Relaxed surfaces of TcLiNi4Mg14O20 (P21/m)

Miller indices refer to the conventional cell with roughly a = 8.4 Å, b = 8.4 Å, c = 10.7 Å, beta = 101.3°. A slab's termination, or an adsorbate's site, needn't be the most stable one. Unless it was free, the lattice is the bulk crystal's, which may come from another functional.

A (001) slab (2 Li, 28 Mg, 8 Ni, 40 O and 2 Tc atoms, net moment 8 μB), relaxed in r2SCAN:
80
Lattice="8.4026 0 0 0 8.3924 0 0 0 22.8697" pbc="T T F"
Tc 6.302 4.211 7.057
O 0.071 0.011 7.245
O 4.13 0.011 7.245
O 2.101 2.151 7.209
O 6.302 2.183 7.204
O 4.238 4.209 7.209
O 8.365 4.209 7.209
O 6.302 6.226 7.22
O 2.101 6.266 7.209
Mg 2.101 0.013 7.293
Li 6.302 0.021 7.32
Mg 0.002 2.029 7.279
Mg 4.2 2.029 7.279
Mg 2.101 4.208 7.282
Mg 0.006 6.388 7.281
Mg 4.195 6.388 7.281
Mg 4.232 0.013 9.325
Mg 8.372 0.013 9.325
Ni 2.101 2.11 9.324
O 4.206 2.12 9.337
Ni 6.302 2.099 9.338
O 8.398 2.12 9.337
O 2.101 4.208 9.327
Ni 2.101 6.307 9.324
O 4.208 6.297 9.337
Ni 6.302 6.324 9.327
O 8.396 6.297 9.337
O 2.101 0.012 9.354
O 6.302 0.013 9.37
Mg 4.216 4.208 9.361
O 6.302 4.202 9.394
Mg 8.388 4.208 9.361
Mg 2.101 0.011 11.404
O 4.203 0.012 11.433
Mg 6.302 0.011 11.434
O 8.401 0.012 11.433
Mg 0 2.11 11.435
O 2.101 2.113 11.425
Mg 4.201 2.11 11.435
O 6.302 2.107 11.445
O 0.002 4.208 11.437
Mg 2.101 4.21 11.436
O 4.199 4.208 11.437
Mg 0 6.306 11.435
O 2.101 6.304 11.422
Mg 4.201 6.306 11.435
O 6.302 6.309 11.448
Mg 6.302 4.21 11.465
Mg 0.015 0.012 13.509
O 2.101 0.018 13.476
Mg 4.187 0.012 13.509
O 6.302 0.012 13.543
O 0.005 2.101 13.532
Ni 2.101 2.121 13.531
O 4.197 2.101 13.532
Ni 6.302 2.11 13.546
Mg 0.03 4.208 13.545
O 2.101 4.208 13.5
Mg 4.171 4.208 13.545
O 6.302 4.208 13.516
O 0.007 6.316 13.533
Ni 2.101 6.289 13.543
O 4.194 6.316 13.533
Ni 6.302 6.306 13.546
Mg 6.302 0.013 15.587
Mg 4.203 2.192 15.59
Mg 8.401 2.192 15.59
Li 2.101 4.199 15.55
O 4.273 4.209 15.625
Mg 6.302 4.207 15.576
O 8.331 4.209 15.625
Mg 4.207 6.225 15.589
Mg 8.397 6.225 15.589
O 2.101 6.387 15.65
O 0.037 0.011 15.661
O 4.164 0.011 15.661
O 2.101 2.038 15.666
O 6.302 2.07 15.661
O 6.302 6.347 15.66
Tc 2.101 0.01 15.813

A (001) slab with CO added as an adsorbate (1 C, 2 Li, 28 Mg, 8 Ni, 41 O and 2 Tc atoms, net moment 6 μB), relaxed in r2SCAN with the first 48 atoms held:
82
Lattice="0 8.3924 0 -8.4026 0 0 0 0 22.8697" pbc="T T F"
Tc -2.101 4.211 5.807
O -8.331 0.011 5.995
Mg -6.302 0.013 6.043
O -4.273 0.011 5.995
Mg -8.401 2.029 6.029
Mg -4.203 2.029 6.029
O -6.302 2.151 5.959
O -2.101 2.183 5.954
Mg -6.302 4.208 6.032
O -4.164 4.209 5.959
O -0.037 4.209 5.959
O -2.101 6.226 5.97
O -6.302 6.266 5.959
Mg -8.397 6.388 6.031
Mg -4.207 6.388 6.031
Li -2.101 0.021 6.07
O -6.302 0.012 8.104
Mg -4.171 0.013 8.075
O -2.101 0.013 8.12
Mg -0.03 0.013 8.075
Ni -6.302 2.11 8.074
O -4.197 2.12 8.087
Ni -2.101 2.099 8.088
O -0.005 2.12 8.087
O -6.302 4.208 8.077
Mg -4.187 4.208 8.111
O -2.101 4.202 8.144
Mg -0.015 4.208 8.111
Ni -6.302 6.307 8.074
O -4.194 6.297 8.087
Ni -2.101 6.324 8.077
O -0.007 6.297 8.087
Mg -6.302 0.011 10.154
O -4.199 0.012 10.183
Mg -2.101 0.011 10.184
O -0.002 0.012 10.183
O -6.302 2.113 10.175
Mg -4.201 2.11 10.185
O -2.101 2.107 10.195
Mg 0 2.11 10.185
O -8.401 4.208 10.187
Mg -6.302 4.21 10.186
O -4.203 4.208 10.187
Mg -2.101 4.21 10.215
O -6.302 6.304 10.172
Mg -4.201 6.306 10.185
O -2.101 6.309 10.198
Mg 0 6.306 10.185
O -6.302 4.207 12.245
Mg -8.4 0.013 12.267
O -6.302 0.017 12.331
Mg -4.205 0.013 12.267
O -2.101 0.01 12.271
O -8.396 2.106 12.27
Ni -6.302 2.126 12.273
O -4.209 2.106 12.27
Ni -2.101 2.111 12.288
Mg -8.374 4.206 12.294
Mg -4.23 4.206 12.294
O -2.101 4.208 12.263
O -8.388 6.309 12.27
Ni -6.302 6.283 12.282
O -4.216 6.309 12.27
Ni -2.101 6.304 12.288
O -4.19 0.008 14.348
Mg -2.101 0.012 14.327
O -0.013 0.008 14.347
Mg -4.185 2.173 14.33
Mg -0.017 2.173 14.329
Li -6.303 4.187 14.289
Mg -2.101 4.204 14.327
Mg -4.177 6.239 14.326
Mg -0.026 6.239 14.325
O -6.303 2.003 14.386
O -2.101 2.082 14.395
O -4.143 4.208 14.368
O -0.059 4.208 14.368
O -2.101 6.331 14.392
O -6.303 6.415 14.353
Tc -6.304 0.003 14.579
C -6.311 8.364 16.468
O -6.32 8.35 17.627

A (001) slab with H2O added as an adsorbate (2 H, 2 Li, 28 Mg, 8 Ni, 41 O and 2 Tc atoms, net moment 8 μB), relaxed in r2SCAN with the first 48 atoms held:
83
Lattice="0 8.3924 0 -8.4026 0 0 0 0 22.8697" pbc="T T F"
Tc -2.101 4.211 5.807
O -8.331 0.011 5.995
Mg -6.302 0.013 6.043
O -4.273 0.011 5.995
Mg -8.401 2.029 6.029
Mg -4.203 2.029 6.029
O -6.302 2.151 5.959
O -2.101 2.183 5.954
Mg -6.302 4.208 6.032
O -4.164 4.209 5.959
O -0.037 4.209 5.959
O -2.101 6.226 5.97
O -6.302 6.266 5.959
Mg -8.397 6.388 6.031
Mg -4.207 6.388 6.031
Li -2.101 0.021 6.07
O -6.302 0.012 8.104
Mg -4.171 0.013 8.075
O -2.101 0.013 8.12
Mg -0.03 0.013 8.075
Ni -6.302 2.11 8.074
O -4.197 2.12 8.087
Ni -2.101 2.099 8.088
O -0.005 2.12 8.087
O -6.302 4.208 8.077
Mg -4.187 4.208 8.111
O -2.101 4.202 8.144
Mg -0.015 4.208 8.111
Ni -6.302 6.307 8.074
O -4.194 6.297 8.087
Ni -2.101 6.324 8.077
O -0.007 6.297 8.087
Mg -6.302 0.011 10.154
O -4.199 0.012 10.183
Mg -2.101 0.011 10.184
O -0.002 0.012 10.183
O -6.302 2.113 10.175
Mg -4.201 2.11 10.185
O -2.101 2.107 10.195
Mg 0 2.11 10.185
O -8.401 4.208 10.187
Mg -6.302 4.21 10.186
O -4.203 4.208 10.187
Mg -2.101 4.21 10.215
O -6.302 6.304 10.172
Mg -4.201 6.306 10.185
O -2.101 6.309 10.198
Mg 0 6.306 10.185
O -6.302 0.021 12.225
Mg -8.39 0.006 12.26
Mg -4.215 0.012 12.253
O -2.101 0.015 12.29
O -8.398 2.104 12.28
Ni -6.304 2.12 12.277
O -4.207 2.101 12.277
Ni -2.101 2.109 12.293
Mg -8.372 4.217 12.308
O -6.304 4.206 12.252
Mg -4.23 4.208 12.286
O -2.096 4.205 12.269
O -8.395 6.313 12.309
Ni -6.306 6.29 12.297
O -4.211 6.315 12.273
Ni -2.098 6.307 12.296
Mg -2.11 0.011 14.336
Mg -4.199 2.185 14.333
Mg -0.009 2.163 14.332
Li -6.253 4.181 14.258
Mg -2.118 4.204 14.321
Mg -4.192 6.229 14.324
O -8.365 0.03 14.402
O -4.238 0.017 14.403
O -6.299 2.041 14.413
O -2.109 2.068 14.407
O -4.143 4.206 14.367
O -0.078 4.176 14.416
O -2.121 6.344 14.383
Mg -0.025 6.275 14.429
O -6.279 6.392 14.391
Tc -6.297 0.013 14.554
H -8.247 4.846 16.029
O -8.279 5.71 16.521
H -7.38 5.878 16.821

A (001) slab with H2O added as an adsorbate (2 H, 2 Li, 28 Mg, 8 Ni, 41 O and 2 Tc atoms, net moment 6 μB), relaxed in r2SCAN with the first 48 atoms held:
83
Lattice="0 8.3924 0 -8.4026 0 0 0 0 22.8697" pbc="T T F"
Tc -2.101 4.211 5.807
O -8.331 0.011 5.995
Mg -6.302 0.013 6.043
O -4.273 0.011 5.995
Mg -8.401 2.029 6.029
Mg -4.203 2.029 6.029
O -6.302 2.151 5.959
O -2.101 2.183 5.954
Mg -6.302 4.208 6.032
O -4.164 4.209 5.959
O -0.037 4.209 5.959
O -2.101 6.226 5.97
O -6.302 6.266 5.959
Mg -8.397 6.388 6.031
Mg -4.207 6.388 6.031
Li -2.101 0.021 6.07
O -6.302 0.012 8.104
Mg -4.171 0.013 8.075
O -2.101 0.013 8.12
Mg -0.03 0.013 8.075
Ni -6.302 2.11 8.074
O -4.197 2.12 8.087
Ni -2.101 2.099 8.088
O -0.005 2.12 8.087
O -6.302 4.208 8.077
Mg -4.187 4.208 8.111
O -2.101 4.202 8.144
Mg -0.015 4.208 8.111
Ni -6.302 6.307 8.074
O -4.194 6.297 8.087
Ni -2.101 6.324 8.077
O -0.007 6.297 8.087
Mg -6.302 0.011 10.154
O -4.199 0.012 10.183
Mg -2.101 0.011 10.184
O -0.002 0.012 10.183
O -6.302 2.113 10.175
Mg -4.201 2.11 10.185
O -2.101 2.107 10.195
Mg 0 2.11 10.185
O -8.401 4.208 10.187
Mg -6.302 4.21 10.186
O -4.203 4.208 10.187
Mg -2.101 4.21 10.215
O -6.302 6.304 10.172
Mg -4.201 6.306 10.185
O -2.101 6.309 10.198
Mg 0 6.306 10.185
O -6.312 4.202 12.241
O -6.281 0.016 12.29
Mg -4.194 0.01 12.268
O -2.092 0.013 12.273
Mg -0.001 0.01 12.277
O -8.399 2.095 12.278
Ni -6.306 2.136 12.287
O -4.214 2.109 12.27
Ni -2.109 2.112 12.29
Mg -8.381 4.21 12.294
Mg -4.235 4.209 12.295
O -2.104 4.207 12.261
O -8.399 6.322 12.28
Ni -6.304 6.266 12.286
O -4.214 6.306 12.269
Ni -2.108 6.304 12.291
O -4.183 0.012 14.349
Mg -2.132 0.012 14.328
Mg -4.21 2.168 14.323
Mg -0.035 2.198 14.318
Li -6.302 4.205 14.292
Mg -2.123 4.212 14.322
Mg -4.21 6.25 14.33
Mg -0.028 6.225 14.331
Tc -6.338 0.009 14.423
O -6.331 2.046 14.417
O -2.116 2.091 14.4
O -4.155 4.209 14.373
O -0.084 4.21 14.374
O -2.115 6.328 14.399
O -6.325 6.384 14.361
O -0.057 0.018 14.473
H -7.733 0.129 16.389
O -6.773 0.096 16.584
H -6.529 0.986 16.865

A (001) slab (2 Li, 28 Mg, 8 Ni, 40 O and 2 Tc atoms, net moment 8 μB), relaxed in r2SCAN with the first 48 atoms held:
80
Lattice="0 8.3924 0 -8.4026 0 0 0 0 22.8697" pbc="T T F"
Tc -2.101 4.211 5.807
O -8.331 0.011 5.995
Mg -6.302 0.013 6.043
O -4.273 0.011 5.995
Mg -8.401 2.029 6.029
Mg -4.203 2.029 6.029
O -6.302 2.151 5.959
O -2.101 2.183 5.954
Mg -6.302 4.208 6.032
O -4.164 4.209 5.959
O -0.037 4.209 5.959
O -2.101 6.226 5.97
O -6.302 6.266 5.959
Mg -8.397 6.388 6.031
Mg -4.207 6.388 6.031
Li -2.101 0.021 6.07
O -6.302 0.012 8.104
Mg -4.171 0.013 8.075
O -2.101 0.013 8.12
Mg -0.03 0.013 8.075
Ni -6.302 2.11 8.074
O -4.197 2.12 8.087
Ni -2.101 2.099 8.088
O -0.005 2.12 8.087
O -6.302 4.208 8.077
Mg -4.187 4.208 8.111
O -2.101 4.202 8.144
Mg -0.015 4.208 8.111
Ni -6.302 6.307 8.074
O -4.194 6.297 8.087
Ni -2.101 6.324 8.077
O -0.007 6.297 8.087
Mg -6.302 0.011 10.154
O -4.199 0.012 10.183
Mg -2.101 0.011 10.184
O -0.002 0.012 10.183
O -6.302 2.113 10.175
Mg -4.201 2.11 10.185
O -2.101 2.107 10.195
Mg 0 2.11 10.185
O -8.401 4.208 10.187
Mg -6.302 4.21 10.186
O -4.203 4.208 10.187
Mg -2.101 4.21 10.215
O -6.302 6.304 10.172
Mg -4.201 6.306 10.185
O -2.101 6.309 10.198
Mg 0 6.306 10.185
O -6.303 0.018 12.227
Mg -8.389 0.011 12.26
Mg -4.215 0.011 12.257
O -2.101 0.012 12.293
O -8.398 2.1 12.283
Ni -6.302 2.12 12.28
O -4.206 2.1 12.282
Ni -2.101 2.109 12.296
Mg -8.372 4.209 12.296
O -6.302 4.207 12.25
Mg -4.232 4.207 12.294
O -2.102 4.207 12.266
O -8.396 6.315 12.283
Ni -6.301 6.289 12.292
O -4.208 6.315 12.283
Ni -2.102 6.306 12.295
Mg -2.101 0.011 14.338
Mg -4.2 2.19 14.338
Mg -0.002 2.19 14.341
Li -6.302 4.196 14.301
Mg -2.103 4.207 14.327
Mg -4.197 6.223 14.339
Mg -0.006 6.223 14.341
O -8.367 0.009 14.412
O -4.24 0.01 14.41
O -6.303 2.036 14.415
O -2.102 2.069 14.411
O -4.133 4.208 14.374
O -0.074 4.207 14.378
O -2.103 6.345 14.41
O -6.302 6.385 14.399
Tc -6.301 0.009 14.561

A (001) slab (2 Li, 28 Mg, 8 Ni, 40 O and 2 Tc atoms, net moment 8 μB), relaxed in HSE06+D4 with the first 48 atoms held:
80
Lattice="0 8.3924 0 -8.4026 0 0 0 0 22.8697" pbc="T T F"
Tc -2.101 4.211 5.807
O -8.331 0.011 5.995
Mg -6.302 0.013 6.043
O -4.273 0.011 5.995
Mg -8.401 2.029 6.029
Mg -4.203 2.029 6.029
O -6.302 2.151 5.959
O -2.101 2.183 5.954
Mg -6.302 4.208 6.032
O -4.164 4.209 5.959
O -0.037 4.209 5.959
O -2.101 6.226 5.97
O -6.302 6.266 5.959
Mg -8.397 6.388 6.031
Mg -4.207 6.388 6.031
Li -2.101 0.021 6.07
O -6.302 0.012 8.104
Mg -4.171 0.013 8.075
O -2.101 0.013 8.12
Mg -0.03 0.013 8.075
Ni -6.302 2.11 8.074
O -4.197 2.12 8.087
Ni -2.101 2.099 8.088
O -0.005 2.12 8.087
O -6.302 4.208 8.077
Mg -4.187 4.208 8.111
O -2.101 4.202 8.144
Mg -0.015 4.208 8.111
Ni -6.302 6.307 8.074
O -4.194 6.297 8.087
Ni -2.101 6.324 8.077
O -0.007 6.297 8.087
Mg -6.302 0.011 10.154
O -4.199 0.012 10.183
Mg -2.101 0.011 10.184
O -0.002 0.012 10.183
O -6.302 2.113 10.175
Mg -4.201 2.11 10.185
O -2.101 2.107 10.195
Mg 0 2.11 10.185
O -8.401 4.208 10.187
Mg -6.302 4.21 10.186
O -4.203 4.208 10.187
Mg -2.101 4.21 10.215
O -6.302 6.304 10.172
Mg -4.201 6.306 10.185
O -2.101 6.309 10.198
Mg 0 6.306 10.185
Mg -8.387 0.012 12.242
O -6.302 0.017 12.203
Mg -4.217 0.012 12.242
O -6.302 4.208 12.236
O -2.101 4.208 12.249
O -2.101 0.012 12.275
O -8.398 2.1 12.265
Ni -6.302 2.122 12.263
O -4.206 2.1 12.265
Ni -2.101 2.109 12.277
Mg -8.372 4.208 12.277
Mg -4.232 4.208 12.277
O -8.396 6.316 12.265
Ni -6.302 6.289 12.271
O -4.208 6.316 12.265
Ni -2.101 6.306 12.277
Mg -2.101 0.013 14.306
Mg -4.199 2.192 14.309
Mg -0.002 2.192 14.309
Li -6.302 4.201 14.261
O -4.127 4.209 14.346
Mg -2.101 4.207 14.296
O -0.075 4.209 14.346
Mg -4.195 6.224 14.308
Mg -0.006 6.224 14.308
O -8.358 0.011 14.384
O -4.246 0.011 14.384
O -6.302 2.026 14.391
O -2.101 2.068 14.384
O -2.101 6.35 14.383
O -6.302 6.391 14.377
Tc -6.302 0.008 14.524

A (001) slab with CO added as an adsorbate (1 C, 2 Li, 28 Mg, 8 Ni, 41 O and 2 Tc atoms, net moment 4 μB), relaxed in HSE06+D4 with the first 48 atoms held:
82
Lattice="0 8.3924 0 -8.4026 0 0 0 0 22.8697" pbc="T T F"
Tc -2.101 4.211 5.807
O -8.331 0.011 5.995
Mg -6.302 0.013 6.043
O -4.273 0.011 5.995
Mg -8.401 2.029 6.029
Mg -4.203 2.029 6.029
O -6.302 2.151 5.959
O -2.101 2.183 5.954
Mg -6.302 4.208 6.032
O -4.164 4.209 5.959
O -0.037 4.209 5.959
O -2.101 6.226 5.97
O -6.302 6.266 5.959
Mg -8.397 6.388 6.031
Mg -4.207 6.388 6.031
Li -2.101 0.021 6.07
O -6.302 0.012 8.104
Mg -4.171 0.013 8.075
O -2.101 0.013 8.12
Mg -0.03 0.013 8.075
Ni -6.302 2.11 8.074
O -4.197 2.12 8.087
Ni -2.101 2.099 8.088
O -0.005 2.12 8.087
O -6.302 4.208 8.077
Mg -4.187 4.208 8.111
O -2.101 4.202 8.144
Mg -0.015 4.208 8.111
Ni -6.302 6.307 8.074
O -4.194 6.297 8.087
Ni -2.101 6.324 8.077
O -0.007 6.297 8.087
Mg -6.302 0.011 10.154
O -4.199 0.012 10.183
Mg -2.101 0.011 10.184
O -0.002 0.012 10.183
O -6.302 2.113 10.175
Mg -4.201 2.11 10.185
O -2.101 2.107 10.195
Mg 0 2.11 10.185
O -8.401 4.208 10.187
Mg -6.302 4.21 10.186
O -4.203 4.208 10.187
Mg -2.101 4.21 10.215
O -6.302 6.304 10.172
Mg -4.201 6.306 10.185
O -2.101 6.309 10.198
Mg 0 6.306 10.185
Mg -8.389 0.013 12.245
Mg -4.214 0.012 12.245
O -6.302 4.209 12.233
O -2.101 4.208 12.25
O -6.302 0.012 12.287
O -2.101 0.013 12.266
O -8.401 2.106 12.258
Ni -6.299 2.129 12.263
O -4.203 2.106 12.258
Ni -2.1 2.11 12.272
Mg -8.373 4.208 12.272
Mg -4.231 4.209 12.272
O -8.4 6.311 12.258
Ni -6.305 6.288 12.263
O -4.204 6.311 12.258
Ni -2.101 6.307 12.272
O -8.37 0.01 14.33
O -4.234 0.014 14.33
Mg -2.101 0.012 14.301
O -6.305 1.997 14.331
Mg -4.184 2.187 14.299
Mg -0.017 2.187 14.298
Li -6.302 4.209 14.254
O -4.136 4.208 14.342
Mg -2.101 4.208 14.297
O -0.065 4.209 14.342
Mg -4.185 6.23 14.298
Mg -0.017 6.23 14.299
O -6.299 6.42 14.331
O -2.1 2.069 14.378
O -2.101 6.347 14.378
Tc -6.302 0.012 14.539
C -6.304 0.014 16.381
O -6.306 0.016 17.535
